Relaxed crystal structures

HgGeN2 (Pna21), relaxed in r2SCAN:
{"group": "Pna2_1", "cell": {"a": 5.642, "b": 6.942, "c": 5.526}, "sites": [["Hg", "4a", 0.0669, 0.1264, 0], ["Ge", "4a", 0.064, 0.6247, 0.0005], ["N", "4a", 0.0454, 0.5882, 0.3336], ["N", "4a", 0.1179, 0.1611, 0.4158]]}

HgGeN2 (Pna21), relaxed in r2SCANh:
{"group": "Pna2_1", "cell": {"a": 5.624, "b": 6.917, "c": 5.503}, "sites": [["Hg", "4a", 0.0671, 0.1263, 0], ["Ge", "4a", 0.0642, 0.6248, 0.0006], ["N", "4a", 0.0455, 0.5883, 0.3339], ["N", "4a", 0.1179, 0.1611, 0.4158]]}

HgSiN2 (Pna21), relaxed in r2SCAN:
{"group": "Pna2_1", "cell": {"a": 5.417, "b": 6.752, "c": 5.35}, "sites": [["Hg", "4a", 0.0615, 0.1269, 0], ["Si", "4a", 0.0602, 0.624, -0.0005], ["N", "4a", 0.0352, 0.5752, 0.3189], ["N", "4a", 0.1293, 0.1736, 0.4271]]}
